Relaxed structures: R-3m PtCoO2(0001) on P63/mmc Tb(10-10)

12 cells of PtCoO2(0001) on 4 of Tb(10-10), with [1-210] along [0001]; the film is strained by +0.0% and −0.6% in the plane and +0.3% along its normal. The learned potential PET-MAD placed the film on the substrate, for up to three pairs of terminations. DFT then relaxed up to 6 Å on each side of the interface, with the rest of the substrate held and the rest of the film rigid, and the same atoms of each slab alone.

The interface (24 Co, 48 O, 24 Pt and 32 Tb atoms), relaxed in r2SCAN+rVV10:
128
Lattice="0 5.6322 0 -14.5445 0 0 0 0 35.84" pbc="T T F"
Tb -12.741 4.223 6.684
Tb -9.105 4.223 6.684
Tb -5.469 4.223 6.684
Tb -1.833 4.223 6.684
Tb -10.924 1.403 7.771
Tb -7.287 1.403 7.771
Tb -3.651 1.403 7.771
Tb -0.015 1.403 7.771
Tb -10.916 4.223 9.743
Tb -7.28 4.223 9.743
Tb -3.643 4.223 9.743
Tb -0.007 4.223 9.743
Tb -12.729 1.405 10.817
Tb -9.093 1.405 10.817
Tb -5.457 1.405 10.817
Tb -1.821 1.405 10.817
Tb -12.623 4.199 12.827
Tb -1.931 4.245 12.827
Tb -9.04 4.19 13.025
Tb -5.512 4.254 13.026
Tb -0.005 1.406 13.705
Tb -10.891 1.304 14.003
Tb -3.661 1.509 14.007
Tb -7.277 1.405 14.173
Tb 0 4.222 15.554
Tb -10.901 3.989 16.349
Tb -3.64 4.458 16.353
Tb -7.27 4.221 16.637
Tb -12.9 1.085 17.203
Tb -1.648 1.736 17.211
Tb -9.28 1.241 17.848
Tb -5.261 1.579 17.853
Pt -13.321 3.732 17.922
Pt -1.214 4.725 17.923
Pt -9.24 3.983 18.62
Pt -5.303 4.475 18.625
Pt -3.117 3.202 19.039
Pt -11.423 5.259 19.035
Pt -3.158 0.4 19.194
Pt -11.381 2.422 19.193
Pt -7.411 0.091 19.411
Pt -7.132 2.736 19.407
Pt -14.026 0.209 19.533
Pt -0.51 2.622 19.535
O -8.426 0.687 21.302
O -3.591 0.709 21.293
O -10.891 2.121 21.288
O -6.053 2.151 21.29
O -8.454 3.522 21.342
O -3.59 3.506 21.306
O -10.9 4.946 21.303
O -6.028 4.951 21.329
O -13.319 0.687 21.382
O -1.166 2.123 21.389
O -13.312 3.516 21.363
O -1.165 4.934 21.368
Co -10.079 0.698 22.259
Co -5.231 0.709 22.266
Co -12.495 2.128 22.301
Co -7.652 2.117 22.306
Co -2.819 2.123 22.293
Co -10.071 3.525 22.271
Co -5.222 3.534 22.273
Co -0.369 3.536 22.346
Co -12.488 4.917 22.311
Co -7.645 4.924 22.311
Co -2.797 4.928 22.283
Co -0.384 0.695 22.35
O -11.675 0.709 23.266
O -6.833 0.71 23.268
O -2.015 0.708 23.278
O -14.103 2.116 23.293
O -9.276 2.108 23.258
O -4.426 2.119 23.256
O -11.683 3.518 23.268
O -6.839 3.52 23.273
O -2.014 3.526 23.28
O -14.109 4.932 23.296
O -9.279 4.932 23.261
O -4.425 4.94 23.257
Pt -11.691 0.711 25.273
Pt -6.843 0.711 25.273
Pt -1.995 0.711 25.273
Pt -14.115 2.119 25.273
Pt -9.267 2.119 25.273
Pt -4.419 2.119 25.273
Pt -11.691 3.527 25.273
Pt -6.843 3.527 25.273
Pt -1.995 3.527 25.273
Pt -14.115 4.935 25.273
Pt -9.267 4.935 25.273
Pt -4.419 4.935 25.273
O -11.689 0.716 27.244
O -6.841 0.716 27.244
O -1.992 0.716 27.244
O -14.113 2.124 27.244
O -9.265 2.124 27.244
O -4.417 2.124 27.244
O -11.689 3.532 27.244
O -6.841 3.532 27.244
O -1.992 3.532 27.244
O -14.113 4.94 27.244
O -9.265 4.94 27.244
O -4.417 4.94 27.244
Co -13.309 0.714 28.245
Co -8.461 0.714 28.245
Co -3.613 0.714 28.245
Co -10.885 2.122 28.245
Co -6.037 2.122 28.245
Co -1.189 2.122 28.245
Co -13.309 3.53 28.245
Co -8.461 3.53 28.245
Co -3.613 3.53 28.245
Co -10.885 4.938 28.245
Co -6.037 4.938 28.245
Co -1.189 4.938 28.245
O -10.08 0.713 29.119
O -5.231 0.713 29.119
O -0.383 0.713 29.119
O -12.504 2.121 29.119
O -7.656 2.121 29.119
O -2.807 2.121 29.119
O -10.08 3.529 29.119
O -5.231 3.529 29.119
O -0.383 3.529 29.119
O -12.504 4.937 29.119
O -7.656 4.937 29.119
O -2.807 4.937 29.119

The strained slab of R-3m PtCoO2(0001) alone (24 Co, 48 O and 24 Pt atoms), relaxed in r2SCAN+rVV10:
96
Lattice="0 5.6322 0 -14.5445 0 0 0 0 23.04" pbc="T T F"
Pt -13.309 0.705 6.601
Pt -8.461 0.705 6.601
Pt -3.613 0.705 6.601
Pt -10.885 2.113 6.601
Pt -6.037 2.113 6.601
Pt -1.189 2.113 6.601
Pt -13.309 3.521 6.601
Pt -8.461 3.521 6.601
Pt -3.613 3.521 6.601
Pt -10.885 4.929 6.601
Pt -6.037 4.929 6.601
Pt -1.189 4.929 6.601
O -13.306 0.704 8.659
O -8.458 0.704 8.659
O -3.609 0.704 8.659
O -10.882 2.112 8.659
O -6.034 2.112 8.659
O -1.186 2.112 8.659
O -13.306 3.52 8.659
O -8.458 3.52 8.659
O -3.609 3.52 8.659
O -10.882 4.928 8.659
O -6.034 4.928 8.659
O -1.186 4.928 8.659
Co -10.077 0.704 9.625
Co -5.229 0.704 9.625
Co -0.38 0.704 9.625
Co -12.501 2.112 9.626
Co -7.653 2.112 9.626
Co -2.805 2.112 9.626
Co -10.077 3.52 9.625
Co -5.229 3.52 9.625
Co -0.38 3.52 9.625
Co -12.501 4.928 9.626
Co -7.653 4.928 9.626
Co -2.805 4.928 9.626
O -11.695 0.704 10.602
O -6.847 0.704 10.602
O -1.999 0.704 10.602
O -14.12 2.112 10.602
O -9.272 2.112 10.602
O -4.424 2.112 10.602
O -11.695 3.52 10.602
O -6.847 3.52 10.602
O -1.999 3.52 10.602
O -14.12 4.928 10.602
O -9.272 4.928 10.602
O -4.424 4.928 10.602
Pt -11.694 0.707 12.607
Pt -6.846 0.707 12.607
Pt -1.998 0.707 12.607
Pt -14.118 2.115 12.607
Pt -9.27 2.115 12.607
Pt -4.422 2.115 12.607
Pt -11.694 3.523 12.607
Pt -6.846 3.523 12.607
Pt -1.998 3.523 12.607
Pt -14.118 4.931 12.607
Pt -9.27 4.931 12.607
Pt -4.422 4.931 12.607
O -11.692 0.712 14.578
O -6.844 0.712 14.578
O -1.996 0.712 14.578
O -14.116 2.12 14.578
O -9.268 2.12 14.578
O -4.42 2.12 14.578
O -11.692 3.528 14.578
O -6.844 3.528 14.578
O -1.996 3.528 14.578
O -14.116 4.936 14.578
O -9.268 4.936 14.578
O -4.42 4.936 14.578
Co -13.312 0.71 15.579
Co -8.464 0.71 15.579
Co -3.616 0.71 15.579
Co -10.888 2.118 15.579
Co -6.04 2.118 15.579
Co -1.192 2.118 15.579
Co -13.312 3.526 15.579
Co -8.464 3.526 15.579
Co -3.616 3.526 15.579
Co -10.888 4.934 15.579
Co -6.04 4.934 15.579
Co -1.192 4.934 15.579
O -10.083 0.709 16.453
O -5.234 0.709 16.453
O -0.386 0.709 16.453
O -12.507 2.117 16.453
O -7.659 2.117 16.453
O -2.81 2.117 16.453
O -10.083 3.525 16.453
O -5.234 3.525 16.453
O -0.386 3.525 16.453
O -12.507 4.933 16.453
O -7.659 4.933 16.453
O -2.81 4.933 16.453

The interface (24 Co, 48 O, 24 Pt and 32 Tb atoms), relaxed in r2SCAN+rVV10:
128
Lattice="0 5.6322 0 -14.5445 0 0 0 0 35.84" pbc="T T F"
Tb -12.741 4.223 7.062
Tb -9.105 4.223 7.062
Tb -5.469 4.223 7.062
Tb -1.833 4.223 7.062
Tb -10.924 1.403 8.149
Tb -7.287 1.403 8.149
Tb -3.651 1.403 8.149
Tb -0.015 1.403 8.149
Tb -10.916 4.223 10.121
Tb -7.28 4.223 10.121
Tb -3.643 4.223 10.121
Tb -0.007 4.223 10.121
Tb -12.729 1.405 11.195
Tb -9.093 1.405 11.195
Tb -5.457 1.405 11.195
Tb -1.821 1.405 11.195
Tb -12.742 4.217 13.469
Tb -9.098 4.223 13.472
Tb -5.47 4.226 13.469
Tb -1.826 4.22 13.472
Tb -10.888 1.427 14.159
Tb -3.616 1.384 14.158
Tb -7.287 1.416 14.273
Tb -0.014 1.396 14.272
Tb -3.682 3.968 16.486
Tb -10.954 4.475 16.485
Tb -0.015 4.162 16.762
Tb -7.288 4.282 16.761
Tb -5.339 1.199 16.994
Tb -12.612 1.611 16.995
Tb -1.936 1.133 17.092
Tb -9.208 1.678 17.094
O -13.321 3.483 18.64
O -8.474 3.461 18.633
O -6.049 4.955 18.64
O -1.202 4.977 18.633
O -3.65 0.729 18.655
O -10.923 2.076 18.656
O -3.629 3.523 18.686
O -10.902 4.914 18.686
O -8.457 0.616 18.782
O -13.353 0.667 18.786
O -6.081 2.137 18.787
O -1.185 2.189 18.783
Co -10.103 3.493 19.721
Co -5.246 3.533 19.74
Co -12.518 4.904 19.74
Co -2.83 4.944 19.721
Co -10.11 0.657 19.761
Co -5.253 0.708 19.783
Co -0.403 0.72 19.776
Co -12.525 2.097 19.783
Co -7.675 2.085 19.776
Co -2.837 2.148 19.762
Co -0.393 3.546 19.765
Co -7.665 4.891 19.765
O -11.725 0.679 20.72
O -6.867 0.676 20.732
O -2.037 0.721 20.706
O -14.139 2.13 20.732
O -9.309 2.084 20.706
O -4.453 2.127 20.72
O -11.702 3.509 20.702
O -6.858 3.505 20.715
O -2.024 3.558 20.713
O -14.13 4.932 20.715
O -9.296 4.879 20.713
O -4.43 4.928 20.702
Pt -11.719 0.689 22.718
Pt -6.868 0.688 22.722
Pt -2.024 0.71 22.712
Pt -14.14 2.117 22.722
Pt -9.297 2.095 22.712
Pt -4.446 2.115 22.718
Pt -11.71 3.511 22.712
Pt -6.865 3.509 22.717
Pt -2.022 3.533 22.714
Pt -14.137 4.928 22.717
Pt -9.295 4.904 22.714
Pt -4.438 4.926 22.712
O -11.716 0.699 24.703
O -6.868 0.699 24.703
O -2.02 0.699 24.703
O -14.14 2.107 24.703
O -9.292 2.107 24.703
O -4.444 2.107 24.703
O -11.716 3.515 24.703
O -6.868 3.515 24.703
O -2.02 3.515 24.703
O -14.14 4.923 24.703
O -9.292 4.923 24.703
O -4.444 4.923 24.703
Co -13.336 0.699 25.669
Co -8.487 0.699 25.669
Co -3.639 0.699 25.669
Co -10.911 2.107 25.669
Co -6.063 2.107 25.669
Co -1.215 2.107 25.669
Co -13.336 3.515 25.669
Co -8.487 3.515 25.669
Co -3.639 3.515 25.669
Co -10.911 4.923 25.669
Co -6.063 4.923 25.669
Co -1.215 4.923 25.669
O -10.106 0.698 26.607
O -5.258 0.698 26.607
O -0.41 0.698 26.607
O -12.53 2.107 26.607
O -7.682 2.107 26.607
O -2.834 2.107 26.607
O -10.106 3.515 26.607
O -5.258 3.515 26.607
O -0.41 3.515 26.607
O -12.53 4.923 26.607
O -7.682 4.923 26.607
O -2.834 4.923 26.607
Pt -10.104 0.719 28.72
Pt -5.255 0.719 28.72
Pt -0.407 0.719 28.72
Pt -12.528 2.127 28.72
Pt -7.68 2.127 28.72
Pt -2.831 2.127 28.72
Pt -10.104 3.535 28.72
Pt -5.255 3.535 28.72
Pt -0.407 3.535 28.72
Pt -12.528 4.943 28.72
Pt -7.68 4.943 28.72
Pt -2.831 4.943 28.72

The strained slab of R-3m PtCoO2(0001) alone (24 Co, 48 O and 24 Pt atoms), relaxed in r2SCAN+rVV10:
96
Lattice="0 5.6322 0 -14.5445 0 0 0 0 23.04" pbc="T T F"
O -13.325 0.701 6.558
O -8.477 0.701 6.558
O -3.629 0.701 6.558
O -10.901 2.109 6.558
O -6.053 2.109 6.558
O -1.204 2.109 6.558
O -13.325 3.517 6.558
O -8.477 3.517 6.558
O -3.628 3.517 6.558
O -10.901 4.925 6.558
O -6.053 4.925 6.558
O -1.204 4.925 6.558
Co -10.095 0.701 7.445
Co -5.247 0.701 7.445
Co -0.399 0.701 7.445
Co -12.519 2.109 7.445
Co -7.671 2.109 7.445
Co -2.822 2.109 7.445
Co -10.095 3.517 7.445
Co -5.247 3.517 7.445
Co -0.399 3.517 7.445
Co -12.519 4.925 7.445
Co -7.671 4.925 7.445
Co -2.823 4.925 7.445
O -11.715 0.701 8.453
O -6.866 0.701 8.453
O -2.018 0.701 8.453
O -14.138 2.109 8.453
O -9.29 2.109 8.453
O -4.442 2.109 8.453
O -11.714 3.517 8.453
O -6.866 3.517 8.453
O -2.018 3.517 8.453
O -14.138 4.925 8.453
O -9.29 4.926 8.453
O -4.442 4.926 8.453
Pt -11.714 0.701 10.432
Pt -6.866 0.701 10.432
Pt -2.018 0.701 10.432
Pt -14.138 2.109 10.432
Pt -9.29 2.109 10.432
Pt -4.442 2.109 10.432
Pt -11.714 3.517 10.432
Pt -6.866 3.517 10.432
Pt -2.018 3.517 10.432
Pt -14.138 4.925 10.432
Pt -9.29 4.925 10.432
Pt -4.442 4.925 10.432
O -11.715 0.701 12.437
O -6.867 0.701 12.437
O -2.018 0.701 12.437
O -14.139 2.109 12.437
O -9.291 2.109 12.437
O -4.442 2.109 12.437
O -11.715 3.517 12.437
O -6.867 3.517 12.437
O -2.018 3.517 12.437
O -14.139 4.925 12.437
O -9.291 4.925 12.437
O -4.442 4.925 12.437
Co -13.334 0.701 13.403
Co -8.486 0.701 13.403
Co -3.638 0.701 13.403
Co -10.91 2.109 13.403
Co -6.062 2.109 13.403
Co -1.214 2.109 13.403
Co -13.334 3.517 13.403
Co -8.486 3.517 13.403
Co -3.638 3.517 13.403
Co -10.91 4.925 13.403
Co -6.062 4.925 13.403
Co -1.214 4.925 13.403
O -10.105 0.701 14.341
O -5.257 0.701 14.341
O -0.409 0.701 14.341
O -12.529 2.109 14.341
O -7.681 2.109 14.341
O -2.833 2.109 14.341
O -10.105 3.517 14.341
O -5.257 3.517 14.341
O -0.409 3.517 14.341
O -12.529 4.925 14.341
O -7.681 4.925 14.341
O -2.833 4.925 14.341
Pt -10.102 0.721 16.454
Pt -5.254 0.721 16.454
Pt -0.406 0.721 16.454
Pt -12.526 2.13 16.454
Pt -7.678 2.13 16.454
Pt -2.83 2.13 16.454
Pt -10.102 3.538 16.454
Pt -5.254 3.538 16.454
Pt -0.406 3.538 16.454
Pt -12.526 4.946 16.454
Pt -7.678 4.946 16.454
Pt -2.83 4.946 16.454
